Relaxed structures from a DFT study of one Ga atom on free-standing pristine monolayer 1T-ZrS2

They can include metastable forms and reference structures, such as a clean host or a free molecule. Learned potentials proposed many of the starting structures, and made any amorphous part.

A slab (GaS32Zr16, net moment 1 μB), relaxed in r2SCAN+rVV10:
49
Lattice="14.7135 0 0 -7.3568 12.7423 0 0 0 17" pbc="T T F"
S 0.952 2.664 6.228
S 11.926 2.671 6.247
S 4.609 8.992 6.232
S 8.276 8.994 6.247
S -4.574 12.234 6.231
S 2.734 12.239 6.234
S 6.446 12.216 6.197
S 4.622 2.668 6.312
S 8.259 2.669 6.3
S -0.918 5.84 6.264
S 2.78 5.83 6.294
S 6.442 5.82 6.302
S 10.094 5.83 6.298
S -2.76 9.028 6.262
S 0.923 9.028 6.271
S -0.919 12.238 6.294
Zr -0.919 1.622 7.592
Zr -6.416 11.136 7.592
Zr 4.572 11.138 7.58
Zr 2.784 1.611 7.695
Zr 10.075 1.615 7.698
Zr -2.759 4.787 7.709
Zr 0.919 4.788 7.714
Zr 6.433 7.923 7.699
Zr -4.592 7.963 7.713
Zr -0.924 7.965 7.706
Zr 2.75 7.962 7.712
Zr 0.909 11.144 7.709
Zr -2.755 11.15 7.711
Zr 6.433 1.588 7.782
Zr 4.588 4.779 7.776
Zr 8.28 4.783 7.786
S 0.875 0.507 9.126
S 11.998 0.502 9.133
S -0.925 3.677 9.121
S -4.637 10.108 9.122
S 2.789 10.109 9.116
S 6.432 10.141 9.131
S 4.569 0.521 9.185
S 8.298 0.519 9.171
S 2.735 3.7 9.182
S 6.43 3.716 9.212
S 10.134 3.697 9.183
S -2.761 6.902 9.153
S 0.918 6.903 9.163
S 4.597 6.928 9.172
S 8.267 6.93 9.186
S -0.921 10.088 9.16
Ga 6.424 12.208 10.803

A slab (GaS32Zr16, net moment 1 μB), relaxed in r2SCAN+rVV10:
49
Lattice="14.7135 0 0 -7.3568 12.7423 0 0 0 17" pbc="T T F"
S 6.376 12.246 6.147
S 8.271 8.947 6.173
S -4.532 12.254 6.174
S 0.927 2.654 6.279
S 4.631 2.662 6.305
S 8.278 2.653 6.348
S 11.913 2.663 6.298
S -0.928 5.832 6.293
S 2.771 5.834 6.287
S 6.448 5.808 6.306
S 10.104 5.806 6.284
S -2.755 9.023 6.277
S 0.922 9.038 6.294
S 4.603 9.02 6.281
S -0.895 12.238 6.285
S 2.732 12.242 6.299
Zr 8.273 11.149 7.371
Zr 2.781 1.612 7.696
Zr 13.766 1.616 7.666
Zr 0.916 4.788 7.723
Zr 6.431 7.933 7.697
Zr 10.116 7.931 7.682
Zr -0.923 7.966 7.714
Zr 2.752 7.963 7.725
Zr -2.732 11.167 7.682
Zr 4.563 11.166 7.669
Zr 6.443 1.6 7.79
Zr 10.103 1.6 7.795
Zr -2.762 4.783 7.756
Zr 4.595 4.778 7.765
Zr 8.272 4.771 7.789
Zr 0.912 11.147 7.759
S 0.911 0.437 9.075
S -4.687 10.139 9.082
S 6.515 10.142 9.077
S 4.558 0.509 9.168
S 8.274 0.521 9.225
S 11.991 0.51 9.157
S -0.916 3.685 9.17
S 2.743 3.692 9.171
S 6.425 3.724 9.238
S 10.125 3.724 9.223
S -2.779 6.927 9.164
S 0.913 6.905 9.165
S 4.611 6.928 9.173
S 8.276 6.946 9.168
S -0.952 10.091 9.166
S 2.787 10.1 9.173
Ga -6.43 11.147 10.853

A slab (GaS32Zr16, net moment 1 μB), relaxed in r2SCAN+rVV10:
49
Lattice="14.7135 0 0 -7.3568 12.7423 0 0 0 17" pbc="T T F"
S 4.618 2.668 6.144
S 0.814 2.679 6.177
S -4.631 12.11 6.179
S 8.265 2.664 6.298
S 11.893 2.661 6.285
S -0.991 5.827 6.312
S 2.709 5.817 6.279
S 6.438 5.829 6.298
S 10.075 5.819 6.348
S -2.808 8.973 6.312
S 0.866 8.997 6.289
S 4.567 8.997 6.294
S 8.249 8.972 6.286
S -0.966 12.183 6.28
S 2.716 12.201 6.294
S 6.394 12.187 6.281
Zr 2.716 1.57 7.374
Zr 6.427 1.585 7.666
Zr 13.721 1.588 7.685
Zr 0.855 4.775 7.7
Zr 4.585 4.777 7.666
Zr 2.721 7.951 7.723
Zr -2.795 11.099 7.702
Zr 0.887 11.127 7.724
Zr 4.558 11.129 7.716
Zr 8.234 11.092 7.688
Zr 10.077 1.569 7.756
Zr 8.246 4.763 7.791
Zr 11.907 4.763 7.792
Zr -0.96 7.943 7.77
Zr 6.396 7.945 7.758
Zr 10.076 7.935 7.792
S 0.969 0.562 9.085
S 4.48 0.567 9.077
S 2.728 3.601 9.077
S 8.205 0.521 9.173
S 11.944 0.513 9.165
S -0.923 3.673 9.172
S 6.359 3.673 9.156
S 10.074 3.683 9.222
S 4.552 6.849 9.173
S -2.79 6.886 9.241
S 0.895 6.855 9.173
S 8.224 6.886 9.223
S -4.639 10.109 9.174
S -0.973 10.093 9.174
S 2.722 10.068 9.168
S 6.413 10.09 9.166
Ga 2.712 1.573 10.856
